W4NiGaS8 (F-43m)

This crystal was modelled from Cr4NiGaS8 (F-43m; itself a constructed crystal) by replacing Cr by W.

PBEsol: plane-wave DFT (our DFT code), gave the structure
HSE06: hybrid DFT (VASP), at the PBEsol geometry
MACE-MPA-0: machine-learned potential, relaxed for itself

Computing times, on virtual CPUs of a shared AMD EPYC server
Method | k-points | One run
PBEsol (our DFT code) | 6×6×6 | 36 s on 1 CPU
TM (VASP) | 6×6×6 | not given
r2SCAN (our DFT code) | 6×6×6 | 30 s on 1 CPU
HSE06 (VASP) | 6×6×6 | not given
MACE-MPA-0 | n/a | under 1 s on 1 CPU
One run is the wall time to compute the 14-atom cell from scratch, at fixed geometry with those k-points, plus any analysis of its bands, orbitals and charges, which differs between methods. HSE06 (VASP) takes its exact exchange from every second k-point along each axis.

The properties listed below are for a state with no moment on Ni. The formation energy's elemental references include the S8 molecule. HSE06 tends to make a metal's bands too wide and its moments too large, so a GGA is often nearer to measurement. The density of states is a broadened average over interpolated bands, and can be 20% or more from the value at the Fermi level itself.

Formation energy (eV/atom): PBEsol gives −0.691, MACE-MPA-0 gives −0.586
Volume per atom (Å³): PBEsol gives 16.92, MACE-MPA-0 gives 17.39
Bulk modulus (GPa): PBEsol gives 148, MACE-MPA-0 gives 152
Density of states within 0.4 eV of E_F (states/eV per atom): PBEsol gives 0.44, HSE06 gives 0.39
Shear modulus (GPa): PBEsol gives 41, MACE-MPA-0 gives 63
Debye temperature from elasticity (K): PBEsol gives 299, MACE-MPA-0 gives 369

It has no band gap in PBEsol, and the states at the Fermi level are mainly W d. It has none in HSE06 either. The hybrid HSE06 in our DFT code has no result, as its electronic state failed the program's own checks.

At 0 K, PBEsol finds no imaginary vibration at the zone centre.

The crystal is cubic (F-43m). Its primitive cell in POSCAR format:
W4NiGaS8
1.0
0 4.9105 4.9105
4.9105 0 4.9105
4.9105 4.9105 0
S W Ni Ga
8 4 1 1
Direct
0.6131 0.1608 0.6131
0.6131 0.6131 0.1608
0.6131 0.6131 0.6131
0.1608 0.6131 0.6131
0.1202 0.6394 0.1202
0.1202 0.1202 0.6394
0.1202 0.1202 0.1202
0.6394 0.1202 0.1202
0.3536 0.9392 0.3536
0.3536 0.3536 0.9392
0.3536 0.3536 0.3536
0.9392 0.3536 0.3536
0 0 0
0.75 0.75 0.75